Relaxed structures: Pnma GeSe(001) on P31c Si3N4(10-10)

2 cells of GeSe(001) on 2 of Si3N4(10-10), with [010] along [1-210]; the film is strained by +3.0% and +2.3% in the plane and −2.9% along its normal. The learned potential PET-MAD placed the film on the substrate, for up to three pairs of terminations. DFT then relaxed up to 6 Å on each side of the interface, with the rest of the substrate held and the rest of the film rigid, and the same atoms of each slab alone.

The interface (40 Ge, 96 N, 40 Se and 72 Si atoms), relaxed in r2SCAN+rVV10:
248
Lattice="0 7.7442 0 -11.2272 0 0 0 0 57.6" pbc="T T F"
Si -5.657 0.753 7.208
Si -0.044 0.753 7.208
N -9.63 1.053 7.35
N -4.016 1.053 7.35
N -9.039 3.832 7.485
N -3.425 3.832 7.485
N -6.952 1.631 7.68
N -1.338 1.631 7.68
N -11.148 6.882 7.699
N -5.534 6.882 7.699
Si -8.588 2.337 7.832
Si -2.974 2.337 7.832
N -8.276 6.314 8.056
N -2.663 6.314 8.056
Si -9.547 7.311 8.31
Si -3.933 7.311 8.31
Si -8.569 4.718 8.8
Si -2.955 4.718 8.8
Si -6.773 6.425 8.819
Si -1.159 6.425 8.819
Si -6.821 1.581 9.498
Si -1.208 1.581 9.498
N -6.881 4.861 9.495
N -1.267 4.861 9.495
N -8.334 2.305 9.649
N -2.721 2.305 9.649
N -11.06 2.429 9.987
N -5.447 2.429 9.987
N -9.642 7.73 9.98
N -6.766 7.704 9.993
N -4.028 7.73 9.98
N -1.152 7.704 9.993
N -9.76 4.974 10.113
N -4.146 4.974 10.113
Si -5.645 4.106 10.425
Si -0.031 4.106 10.425
Si -9.627 1.611 10.511
Si -4.014 1.611 10.511
Si -9.611 6.413 11.063
Si -3.997 6.413 11.063
Si -6.785 7.4 11.666
Si -1.172 7.4 11.666
N -11.004 6.506 12.085
N -8.209 6.502 12.062
N -5.39 6.506 12.085
N -2.595 6.502 12.062
N -9.697 1.687 12.232
N -4.083 1.687 12.232
N -5.929 3.872 12.157
N -0.316 3.872 12.157
N -6.89 1.158 12.537
N -1.277 1.158 12.537
Si -5.615 2.301 12.808
Si -0.001 2.301 12.808
Si -5.615 5.221 13.192
Si -0.001 5.221 13.192
Si -8.422 1.349 13.357
Si -2.808 1.349 13.357
Si -8.422 6.173 13.741
Si -2.808 6.173 13.741
N -9.697 5.03 14.012
N -4.083 5.03 14.012
N -6.89 5.559 14.317
N -1.277 5.559 14.317
N -8.736 0 14.392
N -3.123 0 14.392
N -8.203 2.628 14.515
N -2.589 2.628 14.515
N -11.009 2.664 14.494
N -5.396 2.664 14.494
Si -9.587 3.558 14.928
Si -3.973 3.558 14.928
Si -6.78 2.557 15.507
Si -1.166 2.557 15.507
Si -6.78 5.501 16.05
Si -1.166 5.501 16.05
Si -8.422 0.222 16.078
Si -2.808 0.222 16.078
N -6.89 1.028 16.323
N -1.277 1.028 16.323
N -9.584 3.872 16.628
N -6.777 3.872 16.628
N -3.97 3.872 16.628
N -1.163 3.872 16.628
N -11.009 6.324 16.649
N -8.203 6.324 16.607
N -5.396 6.324 16.649
N -2.589 6.324 16.607
N -9.697 1.028 16.933
N -4.083 1.028 16.933
Si -5.615 0.222 17.177
Si -0.001 0.222 17.177
Si -9.587 5.501 17.206
Si -3.973 5.501 17.206
Si -9.587 2.557 17.749
Si -3.973 2.557 17.749
Si -6.78 3.558 18.328
Si -1.166 3.558 18.328
N -11.009 2.628 18.741
N -5.396 2.628 18.741
N -8.203 2.664 18.762
N -2.589 2.664 18.762
N -5.929 0 18.863
N -0.316 0 18.863
N -9.697 5.559 18.939
N -4.083 5.559 18.939
N -6.89 5.03 19.244
N -1.277 5.03 19.244
Si -5.615 6.173 19.515
Si -0.001 6.173 19.515
Si -5.615 1.349 19.898
Si -0.001 1.349 19.898
Si -8.422 5.221 20.064
Si -2.808 5.221 20.064
Si -8.422 2.301 20.448
Si -2.808 2.301 20.448
N -9.697 1.158 20.719
N -4.083 1.158 20.719
N -6.87 1.716 21.03
N -1.28 1.686 21.005
N -8.706 3.886 21.124
N -3.118 3.882 21.123
N -11.015 6.509 21.198
N -8.198 6.506 21.191
N -5.398 6.519 21.198
N -2.575 6.495 21.214
Si -9.593 7.406 21.611
Si -3.97 7.411 21.614
Si -6.796 6.438 22.209
Si -1.167 6.427 22.228
Si -1.183 1.662 22.728
Si -6.807 1.633 22.766
Si -8.388 4.123 22.83
Si -2.847 4.121 22.837
N -1.297 4.934 23.132
N -6.914 4.988 23.159
N -6.859 0.002 23.297
N -1.156 0.034 23.309
N -11.048 2.52 23.316
N -8.232 2.457 23.279
N -2.608 2.461 23.282
N -9.638 7.725 23.288
N -3.928 7.725 23.283
N -5.504 2.315 23.629
N -9.667 4.908 23.729
Si -9.639 1.632 23.762
Si -3.964 1.598 23.832
N -4.03 4.908 23.807
Si -11.215 4.128 23.976
Si -5.719 4.743 24.459
Si -9.631 6.464 24.511
Si -3.946 6.492 24.505
Si -6.799 7.347 24.993
Si -1.162 7.461 25.002
N -5.49 6.34 25.206
N -11.103 6.461 25.405
N -9.724 1.612 25.475
Si -5.742 2.284 25.457
N -4.11 1.647 25.576
N -8.369 6.891 25.608
N -2.713 6.954 25.622
N -0.219 3.807 25.719
N -6.184 3.826 25.779
N -6.843 1.068 25.937
N -1.276 1.174 25.961
Si -11.164 2.184 26.236
Si -8.495 0.764 26.337
Si -2.908 0.791 26.383
Ge -0.256 5.269 26.865
Ge -9.899 1.468 28.207
Se -3.381 4.809 28.425
Se -3.455 0.892 28.608
Se -9.514 3.433 29.473
Ge -7.5 7.153 29.543
Ge -2.183 3.035 29.635
Ge -7.027 3.302 29.619
Ge -2.215 6.624 29.683
Se -10.069 7.283 29.663
Se -7.119 1.28 31.282
Se -7.173 5.28 31.288
Se -3.99 3.09 31.434
Se -4.006 6.954 31.483
Ge -9.575 1.313 31.806
Ge -9.61 5.162 31.975
Ge -3.927 1.176 33.104
Ge -3.939 5.035 33.108
Se -1.453 1.25 33.557
Se -9.359 3.251 33.612
Se -1.453 5.122 33.557
Se -9.371 7.14 33.566
Ge -6.845 3.189 34.036
Ge -6.845 7.061 34.036
Ge -1.238 3.19 35.258
Ge -1.238 7.062 35.258
Se -7.06 1.249 35.736
Se -7.06 5.121 35.736
Se -3.744 3.184 35.781
Se -3.744 7.056 35.781
Ge -9.565 1.23 36.256
Ge -9.565 5.102 36.256
Ge -3.959 1.24 37.479
Ge -3.959 5.113 37.479
Se -1.453 1.25 37.997
Se -9.348 3.175 37.955
Se -1.453 5.122 37.997
Se -9.348 7.047 37.955
Ge -6.845 3.189 38.475
Ge -6.845 7.061 38.475
Ge -1.238 3.19 39.698
Ge -1.238 7.062 39.698
Se -7.06 1.249 40.176
Se -3.744 3.184 40.221
Se -7.06 5.121 40.176
Se -3.744 7.056 40.221
Ge -9.565 1.23 40.696
Ge -9.565 5.102 40.696
Ge -3.959 1.24 41.918
Ge -3.959 5.113 41.918
Se -1.453 1.25 42.437
Se -9.348 3.175 42.395
Se -1.453 5.122 42.437
Se -9.348 7.047 42.395
Ge -6.845 3.189 42.915
Ge -6.845 7.061 42.915
Ge -1.238 3.19 44.137
Ge -1.238 7.062 44.137
Se -7.06 1.249 44.615
Se -7.06 5.121 44.615
Se -3.744 3.184 44.661
Se -3.744 7.056 44.661
Ge -9.535 1.246 45.264
Ge -9.535 5.119 45.264
Ge -4.04 1.246 46.326
Ge -4.04 5.118 46.326
Se -1.508 1.246 46.938
Se -1.508 5.118 46.938
Se -9.294 3.184 46.951
Se -9.294 7.057 46.951
Ge -6.799 3.188 47.463
Ge -6.799 7.06 47.463
Ge -1.303 3.185 48.604
Ge -1.303 7.057 48.604
Se -3.853 3.192 48.989
Se -3.853 7.064 48.989
Se -7.068 1.254 49.153
Se -7.068 5.126 49.153
Ge -4.842 1.256 50.361
Ge -4.842 5.128 50.361

The strained slab of Pnma GeSe(001) alone (40 Ge and 40 Se atoms), relaxed in r2SCAN+rVV10:
80
Lattice="0 7.7442 0 -11.2272 0 0 0 0 35.84" pbc="T T F"
Ge -10.521 1.302 6.67
Ge -10.519 5.174 6.67
Se -1.533 1.301 7.859
Se -1.53 5.174 7.859
Se -9.563 3.237 8.068
Se -9.562 7.111 8.068
Ge -7 3.236 8.39
Ge -6.999 7.107 8.389
Ge -1.254 3.237 9.567
Ge -1.254 7.11 9.567
Se -3.759 3.235 10.03
Se -3.759 7.108 10.03
Se -7.183 1.298 10.074
Se -7.182 5.172 10.075
Ge -9.734 1.3 10.682
Ge -9.734 5.172 10.681
Ge -4.003 1.299 11.733
Ge -4.002 5.171 11.731
Se -1.523 1.299 12.377
Se -9.421 3.236 12.354
Se -1.523 5.171 12.377
Se -9.421 7.108 12.354
Ge -6.915 3.238 12.855
Ge -6.915 7.11 12.855
Ge -1.308 3.239 14.078
Ge -1.308 7.111 14.078
Se -7.13 1.298 14.556
Se -3.814 3.233 14.601
Se -7.13 5.17 14.556
Se -3.814 7.105 14.601
Ge -9.635 1.278 15.076
Ge -9.635 5.151 15.076
Ge -4.029 1.289 16.298
Ge -4.029 5.162 16.298
Se -1.523 1.299 16.816
Se -9.418 3.224 16.775
Se -1.523 5.171 16.816
Se -9.418 7.096 16.775
Ge -6.915 3.238 17.295
Ge -6.915 7.11 17.295
Ge -1.308 3.239 18.517
Ge -1.308 7.111 18.517
Se -7.13 1.298 18.995
Se -3.814 3.233 19.04
Se -7.13 5.17 18.995
Se -3.814 7.105 19.04
Ge -9.635 1.278 19.515
Ge -9.635 5.151 19.515
Ge -4.029 1.289 20.738
Ge -4.029 5.162 20.738
Se -9.418 3.224 21.215
Se -9.418 7.096 21.215
Se -1.523 1.299 21.256
Se -1.523 5.171 21.256
Ge -6.915 3.238 21.735
Ge -6.915 7.11 21.735
Ge -1.308 3.239 22.957
Ge -1.308 7.111 22.957
Se -7.13 1.298 23.435
Se -7.13 5.17 23.435
Se -3.814 3.233 23.48
Se -3.814 7.105 23.48
Ge -9.605 1.295 24.083
Ge -9.605 5.168 24.083
Ge -4.11 1.295 25.145
Ge -4.11 5.167 25.145
Se -1.578 1.295 25.758
Se -9.364 3.233 25.771
Se -1.578 5.167 25.758
Se -9.364 7.106 25.771
Ge -6.869 3.237 26.282
Ge -6.869 7.109 26.282
Ge -1.373 3.234 27.424
Ge -1.373 7.106 27.424
Se -3.923 3.241 27.808
Se -3.923 7.113 27.808
Se -7.138 1.303 27.972
Se -7.138 5.175 27.972
Ge -4.912 1.305 29.18
Ge -4.912 5.177 29.18

The interface (40 Ge, 96 N, 40 Se and 72 Si atoms), relaxed in r2SCAN+rVV10:
248
Lattice="0 7.7442 0 -11.2272 0 0 0 0 57.6" pbc="T T F"
N -10.384 6.242 7.11
N -4.771 6.242 7.11
N -9.709 1.291 7.293
N -4.096 1.291 7.293
N -8.443 3.973 7.691
N -2.829 3.973 7.691
Si -10.549 0.008 7.801
Si -4.936 0.008 7.801
Si -9.388 5.329 7.993
Si -3.775 5.329 7.993
Si -9.474 2.566 8.302
Si -3.86 2.566 8.302
Si -7.068 3.574 8.96
Si -1.454 3.574 8.96
N -11.09 2.799 9.198
N -5.476 2.799 9.198
N -5.782 0 9.344
N -0.168 0 9.344
N -8.212 2.407 9.5
N -2.599 2.407 9.5
N -9.683 5.553 9.667
N -4.07 5.553 9.667
N -6.954 5.07 9.865
N -1.34 5.07 9.865
Si -5.631 6.179 10.121
Si -0.017 6.179 10.121
Si -5.647 1.431 10.388
Si -0.034 1.431 10.388
Si -8.431 5.232 10.784
Si -2.817 5.232 10.784
Si -8.442 2.238 11.15
Si -2.828 2.238 11.15
N -9.784 1.181 11.362
N -4.171 1.181 11.362
N -6.88 1.651 11.649
N -1.266 1.651 11.649
N -8.733 3.848 11.754
N -3.12 3.848 11.754
N -11.046 6.541 11.808
N -5.433 6.541 11.808
N -8.233 6.516 11.903
N -2.62 6.516 11.903
Si -9.64 7.454 12.265
Si -4.027 7.454 12.265
Si -6.78 6.429 12.85
Si -1.166 6.429 12.85
Si -6.78 1.629 13.393
Si -1.166 1.629 13.393
Si -8.422 4.094 13.422
Si -2.808 4.094 13.422
N -6.89 4.9 13.666
N -1.277 4.9 13.666
N -9.584 0 13.971
N -6.777 0 13.971
N -3.97 0 13.971
N -1.163 0 13.971
N -11.009 2.452 13.992
N -8.203 2.452 13.95
N -5.396 2.452 13.992
N -2.589 2.452 13.95
N -9.697 4.9 14.277
N -4.083 4.9 14.277
Si -9.587 1.629 14.55
Si -3.973 1.629 14.55
Si -5.615 4.094 14.521
Si -0.001 4.094 14.521
Si -9.587 6.429 15.093
Si -3.973 6.429 15.093
Si -6.78 7.431 15.671
Si -1.166 7.431 15.671
N -11.009 6.5 16.084
N -8.203 6.536 16.105
N -5.396 6.5 16.084
N -2.589 6.536 16.105
N -5.929 3.872 16.207
N -0.316 3.872 16.207
N -9.697 1.687 16.282
N -4.083 1.687 16.282
N -6.89 1.158 16.587
N -1.277 1.158 16.587
Si -5.615 2.301 16.858
Si -0.001 2.301 16.858
Si -5.615 5.221 17.242
Si -0.001 5.221 17.242
Si -8.422 1.349 17.407
Si -2.808 1.349 17.407
Si -8.422 6.173 17.791
Si -2.808 6.173 17.791
N -9.697 5.03 18.062
N -4.083 5.03 18.062
N -8.736 0 18.443
N -3.123 0 18.443
N -6.89 5.559 18.367
N -1.277 5.559 18.367
N -11.009 2.664 18.544
N -5.396 2.664 18.544
N -8.203 2.628 18.565
N -2.589 2.628 18.565
Si -9.587 3.558 18.979
Si -3.973 3.558 18.979
Si -6.78 2.557 19.557
Si -1.166 2.557 19.557
Si -8.422 0.222 20.128
Si -2.808 0.222 20.128
Si -6.78 5.501 20.1
Si -1.166 5.501 20.1
N -6.89 1.028 20.373
N -1.277 1.028 20.373
N -9.584 3.872 20.678
N -6.777 3.872 20.678
N -3.97 3.872 20.678
N -1.163 3.872 20.678
N -11.009 6.324 20.699
N -8.203 6.324 20.657
N -5.396 6.324 20.699
N -2.589 6.324 20.657
N -9.697 1.028 20.983
N -4.083 1.028 20.983
Si -5.615 0.222 21.228
Si -0.001 0.222 21.228
Si -9.587 5.501 21.256
Si -3.973 5.501 21.256
Si -9.585 2.561 21.789
Si -3.97 2.554 21.817
Si -6.761 3.56 22.375
Si -1.189 3.563 22.384
N -11.016 2.643 22.766
N -5.386 2.625 22.817
N -8.189 2.667 22.784
N -5.902 0.006 22.933
N -0.324 0.004 22.909
N -2.599 2.656 22.855
N -9.713 5.536 22.957
N -4.079 5.564 23.009
N -6.873 5.041 23.264
N -1.304 5.038 23.297
Si -0.007 6.158 23.525
Si -5.607 6.18 23.602
Si -0.003 1.373 23.916
Si -5.603 1.346 23.989
Si -8.412 5.245 24.056
Si -2.819 5.245 24.158
Si -8.412 2.341 24.466
Si -2.81 2.313 24.568
N -9.701 1.208 24.718
N -4.09 1.156 24.861
N -6.897 1.713 25.091
N -1.217 1.746 25.085
N -8.697 3.908 25.1
N -8.189 6.599 25.081
N -3.105 3.899 25.208
N -10.98 6.484 25.192
N -5.423 6.506 25.321
N -2.602 6.524 25.348
Si -9.581 7.448 25.559
Si -4.012 7.423 25.815
Si -1.124 6.407 26.249
Si -6.907 6.468 26.253
Si -7.176 1.489 26.797
Si -1.158 1.534 26.814
Si -8.445 4.031 26.809
Si -2.635 3.979 26.88
N -1.139 4.881 27.049
N -2.51 2.348 27.291
N -7.322 5.188 27.287
N -0.843 7.705 27.313
N -7.015 7.72 27.38
N -8.206 2.527 27.458
Ge -10.647 4.453 27.749
Ge -10.198 0.12 27.853
Se -4.166 7.691 28.179
Se -4.212 4.338 28.532
Se -11.042 2.264 28.804
Ge -7.214 6.227 29.015
Ge -2.987 2.079 29.205
Se -9.996 6.128 29.469
Ge -2.883 6.072 29.893
Ge -7.078 2.252 30.296
Se -4.837 6.222 31.414
Se -8.052 0.337 31.544
Se -8.006 4.245 31.454
Se -4.819 2.303 31.599
Ge -10.468 4.142 31.939
Ge -10.507 0.472 31.952
Ge -4.952 0.348 33.224
Ge -4.952 4.302 33.182
Se -10.387 6.169 33.538
Se -2.46 0.38 33.627
Se -2.46 4.252 33.627
Se -10.376 2.324 33.726
Ge -7.853 2.319 34.106
Ge -7.853 6.191 34.106
Ge -2.246 2.32 35.328
Ge -2.246 6.192 35.328
Se -8.068 0.379 35.806
Se -8.068 4.251 35.806
Se -4.751 2.314 35.851
Se -4.751 6.186 35.851
Ge -10.572 0.359 36.326
Ge -10.572 4.231 36.326
Ge -4.966 0.37 37.549
Ge -4.966 4.242 37.549
Se -10.355 2.305 38.025
Se -10.355 6.177 38.025
Se -2.46 0.38 38.067
Se -2.46 4.252 38.067
Ge -7.853 2.319 38.545
Ge -7.853 6.191 38.545
Ge -2.246 2.32 39.767
Ge -2.246 6.192 39.767
Se -8.068 0.379 40.246
Se -8.068 4.251 40.246
Se -4.751 2.314 40.291
Se -4.751 6.186 40.291
Ge -10.572 0.359 40.766
Ge -10.572 4.231 40.766
Ge -4.966 0.37 41.988
Ge -4.966 4.242 41.988
Se -2.46 0.38 42.506
Se -10.355 2.305 42.465
Se -2.46 4.252 42.506
Se -10.355 6.177 42.465
Ge -7.853 2.319 42.985
Ge -7.853 6.191 42.985
Ge -2.246 2.32 44.207
Ge -2.246 6.192 44.207
Se -8.068 0.379 44.685
Se -4.751 2.314 44.731
Se -8.068 4.251 44.685
Se -4.751 6.186 44.731
Ge -10.542 0.376 45.333
Ge -10.542 4.248 45.333
Ge -5.048 0.376 46.395
Ge -5.048 4.248 46.395
Se -2.515 0.376 47.008
Se -10.302 2.314 47.021
Se -2.515 4.248 47.008
Se -10.302 6.186 47.021
Ge -7.806 2.318 47.533
Ge -7.806 6.19 47.533
Ge -2.31 2.315 48.674
Ge -2.31 6.187 48.674
Se -4.861 2.321 49.059
Se -4.861 6.193 49.059
Se -8.075 0.384 49.222
Se -8.075 4.256 49.222
Ge -5.85 0.385 50.431
Ge -5.85 4.258 50.431
